Relaxed structures: amorphous C75B25 at 3.028 g/cm³

A learned potential made each cell by melting and quenching, and DFT then relaxed it at 0 K.

A cell of the glass, at a fixed density (B24C73), relaxed in r2SCAN+rVV10:
97
Lattice="8.5413 0 0 0 8.5413 0 0 0 8.5413" pbc="T T T"
C 0.736 2.087 0.195
C 3.443 6.679 0.203
C 0.005 0.699 0.302
C 0.292 6.582 0.321
C 2.955 8.11 0.251
C 3.933 0.686 0.422
C 5.431 0.657 0.399
C 2.212 2.246 0.418
C 6.342 6.918 0.412
C 7.551 4.52 0.458
B 6.753 2.956 0.747
B 2.794 3.593 0.78
C 1.955 4.865 0.848
C 4.383 3.797 0.945
C 4.976 5.094 1.117
B 0.509 4.32 1.49
B 6.364 4.572 1.51
C 2.859 5.958 1.483
C 0.387 2.793 1.569
C 8.221 0.335 1.713
C 2.301 8.377 1.68
B 5.778 0.302 1.913
C 3.398 0.839 1.884
C 2.631 2.171 1.882
C 0.317 6.603 1.879
C 6.373 7.271 1.911
C 7.513 2.48 1.96
B 1.867 6.974 2.154
B 3.942 3.068 2.25
C 4.161 5.742 2.256
C 7.835 7.549 2.32
C 7.332 1.16 2.411
B 1.111 0.578 2.557
C 1.329 2.19 2.577
C 0.22 5.296 2.71
C 4.544 0.753 2.85
B 6.828 3.533 2.805
B 5.054 7.008 2.755
C 4.635 2.172 3.344
C 4.333 4.844 3.431
C 7.02 0.662 3.747
C 7.702 4.61 3.699
C 1.306 5.561 3.678
B 5.756 4.292 3.804
C 7.974 7.952 3.812
C 4.46 8.081 3.777
C 5.888 2.779 3.871
C 1.273 2.955 3.882
C 0.958 8.316 3.949
C 3.36 4.119 4.114
C 1.942 4.374 4.149
C 1.641 6.883 4.13
B 8.411 3.315 4.376
B 6.002 7.977 4.383
B 3.636 2.577 4.556
C 6.634 1.773 4.718
B 7.018 5.529 4.746
C 7.24 7.037 4.757
C 2.085 2.121 4.859
C 1.456 0.695 5.146
C 2.375 6.9 5.338
B 3.858 8.24 5.252
C 7.874 2.305 5.419
C 5.261 8.49 5.838
C 4.483 2.349 5.911
C 0.3 1.11 6.042
C 5.656 1.385 5.952
B 1.73 4.488 6.008
C 2.409 8.252 5.969
C 2.765 5.792 6.224
C 7.459 7.302 6.226
C 1.989 2.9 6.254
C 6.572 5.272 6.32
B 4.221 5.218 6.404
C 6.243 3.925 6.507
C 4.84 3.712 6.595
C 7.278 2.904 6.695
C 5.933 7.546 6.748
C 8.212 8.466 6.715
B 3.269 2.194 6.797
C 5.388 6.117 6.775
C 7.761 5.922 6.936
C 0.508 4.959 7.035
B 0.889 2.201 7.063
C 6.564 1.719 7.215
C 2.146 7.901 7.459
C 2.462 6.415 7.591
B 8.237 3.749 7.71
C 7.393 0.544 7.774
B 0.622 8.022 8.041
C 6.243 8.178 8.142
C 3.356 1.782 8.19
B 4.571 2.978 8.179
C 1.325 5.62 8.209
C 5.829 2.052 8.444
C 7.501 6.029 8.443
B 4.982 6.163 8.493

A cell of the glass, at a fixed density (B26C77), relaxed in r2SCAN+rVV10:
103
Lattice="8.7124 0 0 0 8.7124 0 0 0 8.7124" pbc="T T T"
C 5.219 0.189 0.044
B 2.196 5.185 0.008
C 3.818 5.331 0.185
C 6.703 6.189 0.215
C 6.869 4.821 0.325
C 3.909 8.351 0.437
B 1.522 0.601 0.561
C 7.577 8.444 0.645
B 6.486 2.026 0.705
C 6.328 0.55 1.017
C 1.206 4.434 1.019
C 4.444 3.167 1.064
B 3.745 6.827 1.102
B 2.026 3.013 1.184
C 4.549 4.568 1.153
C 7.574 2.833 1.311
C 7.249 7.023 1.275
C 0.197 0.12 1.366
C 2.91 0.135 1.487
B 0.842 7.373 1.48
C 7.282 4.277 1.591
C 8.708 4.901 1.574
C 2.402 7.371 1.814
C 8.514 6.341 1.93
C 3.435 2.673 2.018
C 4.799 6.698 2.313
C 8.484 2.449 2.43
C 4.904 5.177 2.391
C 6.2 7.251 2.445
B 6.074 0.27 2.548
C 3.364 1.189 2.507
B 0.828 3.682 2.48
C 8.656 0.901 2.632
C 6.322 4.69 2.833
C 4.754 0.977 3.227
C 2.333 6.954 3.293
C 7.302 0.885 3.437
C 3.721 3.289 3.398
C 8.212 6.237 3.419
B 3.891 7.37 3.448
C 3.911 4.748 3.456
C 6.744 6.254 3.484
C 7.522 2.435 3.646
C 2.498 5.492 3.745
C 2.431 1.343 3.75
C 6.294 3.409 3.79
B 1.067 0.662 3.856
C 4.925 2.466 3.941
B 1.46 4.294 3.901
C 1.339 7.68 4.25
C 4.375 8.6 4.236
B 2.52 2.854 4.367
B 0.011 5.016 4.363
C 0.032 7.152 4.393
C 4.364 5.364 4.736
B 6.766 0.563 4.932
C 8.203 2.387 4.979
C 3.175 5.914 5.024
C 6.442 6.855 5.008
B 2.984 0.446 5.091
C 0.532 1.435 5.101
C 5.608 8.175 5.102
B 0.745 3.539 5.238
C 6.457 4.042 5.193
B 5.779 5.494 5.225
C 7.824 7.409 5.424
C 4.72 2.367 5.523
C 7.763 4.542 5.491
C 1.975 7.944 5.562
C 3.298 2.875 5.854
C 7.109 1.856 5.961
C 5.951 2.996 6.122
C 2.731 6.769 6.08
C 2.618 1.497 6.332
C 1.053 1.257 6.445
B 4.574 1.095 6.495
C 5.03 8.313 6.461
C 1.056 8.45 6.684
C 0.77 3.76 6.798
C 3.223 3.971 6.802
C 8.347 7.767 6.799
C 8.195 4.704 6.909
C 3.861 7.297 6.912
B 1.788 5.954 7.142
C 1.981 4.426 7.228
B 0.032 6.241 7.217
B 7.582 1.457 7.439
C 4.376 4.611 7.422
B 4.691 6.096 7.461
B 0.633 2.356 7.644
B 5.648 3.634 7.563
C 5.973 8.134 7.652
B 3.033 1.63 7.845
C 7.462 8.609 7.785
C 7.285 4.036 7.934
C 5.974 6.713 7.934
C 3.169 7.979 8.002
C 1.751 8.254 8.034
C 4.576 1.443 8.066
C 7.825 2.697 8.436
B 1.345 6.776 8.523
C 1.821 2.105 8.701
C 5.154 2.608 8.693

A cell of the glass, at a fixed density (B24C73), relaxed in r2SCAN+rVV10:
97
Lattice="8.5413 0 0 0 8.5413 0 0 0 8.5413" pbc="T T T"
C 1.418 6.338 0.039
C 0.644 0.048 0.115
C 1.957 7.77 0.199
B 5.962 2.772 0.465
B 7.072 5.347 0.529
C 4.959 0.283 0.748
C 6.964 6.947 0.939
B 6.224 1.158 0.958
C 4.088 6.67 0.952
C 0.184 1.141 1.111
C 6.501 4.027 1.174
C 5.366 7.45 1.21
C 2.891 1.652 1.292
B 3.385 4.266 1.312
B 2.886 7.726 1.452
B 1.1 5.957 1.614
C 3.781 0.488 1.668
C 7.438 0.773 1.826
B 1.457 1.388 1.896
C 3.983 5.528 1.873
C 3.416 2.9 1.973
B 5.426 4.723 2.039
B 7.644 3.853 2.281
B 7.047 7.869 2.311
C 0.289 4.871 2.446
C 1.624 7.131 2.437
C 5.516 7.773 2.677
B 6.712 1.674 2.911
C 4.506 0.386 3.004
C 4.574 2.883 3.092
B 7.549 5.705 3.127
C 6.063 5.403 3.254
C 3.842 6.178 3.289
B 2.813 7.351 3.326
C 1.249 1.518 3.386
C 3.15 2.822 3.416
C 7.555 2.781 3.426
C 5.275 1.586 3.467
B 0.491 2.85 3.48
C 5.273 6.64 3.582
B 0.822 7.632 3.628
C 1.061 4.267 3.705
B 5.076 4.23 3.896
C 7.938 7.026 3.852
C 3.368 0.15 3.979
C 2.602 1.545 4.018
C 2.53 4.029 4.026
C 0.629 0.508 4.156
C 3.664 5.041 4.163
C 5.755 7.225 4.86
C 7.133 7.489 4.95
B 5.08 1.795 5.017
C 0.45 4.803 4.989
B 0.361 6.328 5.002
B 7.711 2.485 5.124
C 3.726 0.001 5.438
C 0.055 0.938 5.4
C 5.49 3.861 5.374
C 2.473 1.918 5.486
B 2.235 3.45 5.518
C 3.488 5.177 5.598
C 6.231 2.448 5.718
C 7.945 3.954 5.746
C 5.016 7.912 5.765
C 3.845 1.494 5.939
C 1.695 6.985 5.879
C 6.609 4.587 5.986
C 7.874 8.273 6.043
C 1.55 0.954 6.157
C 4.315 4.253 6.197
C 1.338 4.529 6.184
C 2.509 8.162 6.237
C 2.294 5.675 6.359
C 0.31 7.094 6.372
C 6.496 5.459 7.024
C 6.132 2.355 7.099
C 0.138 4.176 7.093
C 5.552 8.059 7.117
C 7.041 8.478 7.349
B 5.273 6.47 7.351
C 3.97 1.566 7.47
C 4.153 3.864 7.491
B 1.335 1.131 7.67
C 7.855 5.319 7.748
C 0.107 6.541 7.729
C 3.126 7.904 7.681
C 2.61 5.669 7.836
C 4.449 0.234 7.9
B 7.058 1.523 7.941
C 4.944 2.74 7.861
C 3.796 6.553 7.977
C 0.557 3.168 8.092
C 2.679 1.786 8.298
B 2.075 3.176 8.273
C 3.065 4.337 8.296
C 7.884 7.661 8.376
C 8.393 2.073 8.5

A cell of the glass, at a fixed density (B26C77), relaxed in r2SCAN+rVV10:
103
Lattice="8.7124 0 0 0 8.7124 0 0 0 8.7124" pbc="T T T"
C 1.303 3.32 0.105
B 3.186 4.785 0.08
C 4.36 3.701 0.17
C 5.553 4.654 0.219
B 2.827 8.077 0.151
C 1.165 8.28 0.281
C 3.699 0.683 0.404
C 6.556 1.693 0.431
C 5.123 8.595 0.489
C 0.944 0.955 0.648
C 7.374 2.766 0.919
B 7.691 7.407 0.86
C 1.265 5.994 1.044
C 5.064 7.197 0.975
B 6.586 4.119 1.206
C 2.801 5.864 1.171
C 6.057 0.748 1.261
C 7.928 5.081 1.254
C 0.561 7.323 1.285
C 3.529 7.125 1.459
C 3.633 1.484 1.569
C 4.094 2.923 1.558
C 1.424 3.685 1.559
C 6.416 7.039 1.807
C 0.544 4.945 1.883
C 0.878 1.264 2.002
B 2.928 4.039 1.992
C 6.911 5.675 2.142
B 8.132 2.535 2.245
C 0.952 2.636 2.438
C 6.299 0.562 2.635
C 3.512 0.679 2.723
B 5.156 3.105 2.726
C 0.631 7.66 2.689
C 3.376 7.983 2.715
B 5.917 4.582 2.779
C 0.629 0.3 3.012
C 6.291 7.948 2.983
C 3.305 4.758 3.274
C 0.24 5.238 3.351
C 4.662 5.169 3.497
C 7.347 5.325 3.546
C 6.45 1.525 3.743
C 7.609 2.478 3.679
C 0.516 6.669 3.65
C 1.263 2.88 3.873
B 6.963 3.824 4.004
B 4.782 6.611 4.02
C 3.644 1.241 4.072
B 4.906 2.169 4.136
C 3.47 7.51 4.167
C 0.369 0.678 4.349
C 1.085 4.359 4.268
C 2.387 5.108 4.275
C 6.06 7.538 4.288
B 2.608 2.36 4.54
C 0.118 2.156 4.6
B 6.583 6.151 4.736
B 2.28 6.638 4.722
C 3.928 0.028 4.999
C 5.194 5.193 4.984
C 0.595 7.003 5.02
B 6.221 1.146 5.272
C 6.115 3.999 5.272
C 0.342 8.428 5.302
C 5.126 2.969 5.362
C 5.464 8.451 5.357
C 0.726 4.325 5.733
C 2.815 5.295 5.745
C 0.168 2.817 6.024
C 2.833 2.967 5.987
C 4.226 5.119 6.127
C 0.198 5.908 6.082
B 7.365 5.951 6.168
B 3.183 0.224 6.363
C 4.207 3.44 6.393
C 2.011 4.201 6.441
C 6.863 4.275 6.488
C 2.495 1.604 6.592
C 6.852 1.743 6.603
B 2.291 6.672 6.607
B 0.469 0.267 6.687
C 5.511 7.756 6.757
C 7.649 3.012 6.857
C 1.004 1.724 6.954
B 4.347 6.477 7.154
C 6.727 6.967 7.247
C 0.914 6.5 7.266
C 3.141 7.666 7.303
C 5.339 0.155 7.736
B 3.944 1.344 7.749
B 5.746 1.797 7.744
C 4.532 2.811 7.715
B 6.801 5.292 7.718
C 0.446 7.882 7.726
B 6.96 0.647 7.801
C 1.857 4.406 7.967
C 7.636 7.894 8.069
C 0.87 5.518 8.339
C 1.019 2.028 8.409
B 8.142 3.322 8.378
C 8.15 4.992 8.54
B 5.142 6.078 8.574

A cell of the glass, at a fixed density (B24C73), relaxed in r2SCAN+rVV10:
97
Lattice="8.5413 0 0 0 8.5413 0 0 0 8.5413" pbc="T T T"
B 6.588 2.107 0.081
B 5.004 5.589 0.084
C 5.202 1.424 0.25
C 8.374 6.746 0.25
C 4.908 7.116 0.31
C 1.695 8.187 0.414
C 0.503 2.631 0.523
C 7.953 1.493 0.551
C 1.087 5.769 0.617
C 1.909 2.163 0.811
C 3.878 3.415 0.856
B 2.13 6.854 0.993
C 7.101 4.564 1.131
C 4.773 4.433 1.162
C 2.097 0.752 1.268
B 4.254 0.679 1.393
C 7.521 6.972 1.449
C 2.696 3.237 1.489
C 5.946 3.821 1.567
B 8.433 3.687 1.675
C 4.49 7.603 1.667
C 6.927 5.822 1.841
B 7.925 0.651 1.863
C 0.967 4.859 1.921
C 2.338 4.433 2.118
C 3.19 6.828 2.152
C 6.976 8.048 2.345
B 6.254 2.72 2.537
C 1.941 0.538 2.686
C 4.014 1.566 2.68
C 3.342 5.37 2.735
C 5.525 7.555 2.744
B 4.883 4.81 2.896
C 0.489 0.599 2.985
C 7.684 2.904 3.032
C 5.946 6.004 2.959
B 0.451 5.496 3.216
C 2.484 7.708 3.191
C 2.815 1.526 3.379
C 5.089 2.227 3.41
C 8.306 1.73 3.761
C 1.389 6.996 3.842
C 7.422 7.812 3.85
C 0.304 7.949 3.908
C 7.654 5.271 3.963
C 4.999 8.27 4.022
C 4.762 3.61 4.071
B 3.37 0.148 4.196
B 2.266 2.659 4.227
C 5.506 1.151 4.328
C 3.015 5.258 4.29
C 7.32 3.899 4.383
C 1.581 5.701 4.435
B 6.9 6.486 4.39
B 7.175 0.682 4.504
C 0.761 2.396 4.709
C 3.296 3.775 4.721
C 5.861 3.893 5.114
B 4.031 6.14 5.336
C 4.968 7.488 5.285
C 8.52 3.556 5.387
B 0.59 8.261 5.448
B 0.608 5.029 5.487
C 6.101 6.537 5.744
C 3.08 0.436 5.79
C 0.828 1.2 5.775
C 5.664 1.44 5.789
C 5.42 5.201 5.893
C 7.009 0.78 6.048
C 2.14 1.498 6.217
B 4.595 0.181 6.281
C 5.758 2.873 6.268
C 3.255 3.717 6.342
B 2.354 7.646 6.328
C 0.827 7.362 6.647
C 8.221 1.469 6.651
C 0.406 5.902 6.697
C 8.183 2.965 6.787
C 3.263 6.592 6.776
C 6.893 6.971 6.848
B 3.517 5.172 6.898
C 2.205 2.761 6.962
C 4.589 3.344 7.061
C 6.88 8.364 7.21
C 5.123 4.778 7.322
C 6.836 3.174 7.393
C 7.656 5.999 7.611
C 0.815 3.347 7.667
B 1.025 4.937 7.824
B 3.933 7.66 7.76
C 8.105 0.531 7.891
B 5.436 8.537 7.924
B 6.836 4.673 8.05
C 2.791 1.937 8.086
C 0.529 7.955 8.077
C 4.196 2.496 8.27
B 3.012 0.365 8.473

A cell of the glass, at a fixed density (B26C77), relaxed in r2SCAN+rVV10:
103
Lattice="8.7124 0 0 0 8.7124 0 0 0 8.7124" pbc="T T T"
C 7.304 2.209 0.078
C 1.316 4.679 0.099
B 0.456 8.178 0.318
C 5.053 4.703 0.372
C 0.318 3.806 0.782
C 0.385 6.728 0.99
C 0.515 1.212 1.152
C 2.865 2.824 1.207
C 2.094 5.074 1.236
B 3.955 5.343 1.183
C 7.77 6.046 1.248
C 4.539 8.071 1.312
C 7.831 1.641 1.414
B 1.273 2.602 1.398
B 5.706 3.706 1.389
B 6.234 8.001 1.427
C 3.613 0.393 1.625
C 5.235 2.268 1.605
C 3.825 6.809 1.641
C 3.859 1.832 1.824
C 2.99 4.202 1.81
C 8.141 4.687 1.776
C 1.459 6.189 1.961
C 6.703 6.648 2.119
C 2.537 7.161 2.13
B 0.921 0.16 2.204
B 7.029 0.559 2.178
C 6.965 3.907 2.273
C 2.428 8.557 2.283
C 6.091 1.715 2.719
C 7.334 2.523 2.68
C 5.793 5.895 2.841
B 0.516 5.131 2.905
B 4.418 6.504 3.196
B 7.183 7.803 3.182
C 8.517 8.555 3.211
C 3.822 1.776 3.411
C 1.312 3.888 3.397
B 2.811 4.302 3.439
C 6.203 4.635 3.398
C 0.769 2.684 3.689
B 2.732 0.707 3.777
B 5.242 1.433 3.923
C 3.828 3.157 3.935
C 8.005 2.545 4.05
C 3.314 5.716 4.086
C 4.779 7.796 4.092
C 8.503 5.534 4.175
C 1.434 1.49 4.264
C 5.108 3.965 4.258
C 6.114 8.146 4.301
C 0.311 0.496 4.511
C 7.21 4.972 4.544
C 2.591 6.921 4.667
C 3.384 8.198 4.682
C 7.442 3.573 5.024
C 4.392 5.099 4.999
C 7.938 1.36 5.058
C 0.267 6.2 5.239
C 1.338 7.086 5.217
B 3.169 2.994 5.314
B 5.908 3.165 5.419
B 6.83 0.187 5.474
C 5.513 1.654 5.465
C 1.968 2.061 5.595
B 5.227 6.231 5.641
C 6.681 5.809 5.744
C 0.754 8.38 5.723
B 4.189 8.294 5.988
C 3.811 4.222 6.062
C 8.267 3.406 6.298
C 7.949 6.504 6.279
B 1.802 0.722 6.371
C 5.137 0.745 6.427
C 8.112 1.965 6.402
B 1.149 3.097 6.447
C 8.047 8.028 6.42
C 4.249 6.949 6.728
C 5.075 3.815 6.827
C 2.874 4.855 6.905
B 6.271 4.816 6.958
C 2.978 6.219 7.076
C 7.738 4.314 7.435
C 8.219 5.791 7.593
C 8.076 1.358 7.711
B 2.063 3.851 7.714
C 2.239 0.636 7.811
C 1.944 6.809 7.837
C 5.007 0.931 7.921
C 5.095 6.911 7.891
C 7.927 8.55 7.858
B 3.51 1.413 8.035
C 4.713 3.469 8.211
B 0.893 1.297 8.341
C 5.828 5.717 8.274
C 0.8 5.992 8.349
C 1.796 8.069 8.275
C 3.318 2.899 8.4
C 7.976 3.489 8.591
C 7.165 6.29 8.607
C 6.887 7.814 8.589
B 5.289 8.258 8.573
B 5.695 2.14 8.691
